Relaxed structures from a DFT study of the reaction CH3* → CH2* + H* on Al/Ni-terminated NiAl(110) precovered with 5.3 CH3 per nm²

They can include metastable forms and reference structures, such as a clean host or a free molecule. Learned potentials proposed many of the starting structures, and made any amorphous part.

A slab (Al32C5H15Ni32), relaxed in rev-vdW-DF2 with the first 32 atoms held:
84
Lattice="9.9787 0 0 -3.3262 9.408 0 0 0 22.5" pbc="T T F"
Ni 0 0 6
Al 2.495 0 6
Ni 4.989 0 6
Al 7.484 0 6
Al -0.832 2.352 6
Ni 1.663 2.352 6
Al 4.158 2.352 6
Ni 6.652 2.352 6
Ni -1.663 4.704 6
Al 0.832 4.704 6
Ni 3.326 4.704 6
Al 5.821 4.704 6
Al -2.495 7.056 6
Ni 0 7.056 6
Al 2.495 7.056 6
Ni 4.989 7.056 6
Al 0.832 1.176 8.037
Ni 3.326 1.176 8.037
Al 5.821 1.176 8.037
Ni 8.316 1.176 8.037
Ni 0 3.528 8.037
Al 2.495 3.528 8.037
Ni 4.989 3.528 8.037
Al 7.484 3.528 8.037
Al -0.832 5.88 8.037
Ni 1.663 5.88 8.037
Al 4.158 5.88 8.037
Ni 6.653 5.88 8.037
Ni -1.663 8.232 8.037
Al 0.832 8.232 8.037
Ni 3.326 8.232 8.037
Al 5.821 8.232 8.037
Al -0.805 2.336 9.995
Ni -1.641 4.685 10.021
Al 5.844 4.715 10.002
Al 2.506 7.045 10.005
Ni 5.013 7.042 10.002
Ni 0.007 7.053 10.014
Ni -3.307 9.389 10.036
Al -0.822 9.375 10.002
Ni 5.005 0.009 10.115
Al 7.5 0.007 10.066
Ni 6.658 2.322 10.123
Al 0.854 4.669 10.069
Ni 3.347 4.661 10.125
Al -2.482 7.041 10.066
Ni 1.719 2.349 10.151
Al 4.183 2.34 10.196
Ni 1.679 5.895 11.929
Ni 3.314 8.216 11.925
Ni 3.196 0.973 11.997
Al 0.787 1.15 12.044
Ni 8.35 1.237 11.977
Ni -0.057 3.488 11.985
Al 7.501 3.573 12.024
Ni 5.098 3.748 12.003
Ni 6.652 5.909 12.02
Ni -1.681 8.213 12.017
Al -0.79 5.86 12.082
Al 4.114 5.978 12.08
Al 0.865 8.148 12.108
Al 5.794 8.216 12.099
Al 5.814 1.18 12.326
Al 2.55 3.514 12.352
C -0.333 1.938 13.704
C 6.365 4.355 13.698
C -0.352 9.036 13.707
H 8.669 1.538 14.048
H 3.021 0.672 14.084
H -0.265 2.992 14.052
H 5.411 3.938 14.084
H 6.437 5.4 14.067
H -1.315 8.604 14.058
H 7.158 3.802 14.243
H 0.426 1.387 14.296
H 0.429 8.488 14.275
C 5.811 1.154 14.366
C 2.536 3.552 14.392
H 5.845 0.109 14.713
H 1.748 4.245 14.727
H 4.923 1.64 14.798
H 6.7 1.655 14.779
H 3.49 3.925 14.795
H 2.345 2.569 14.852
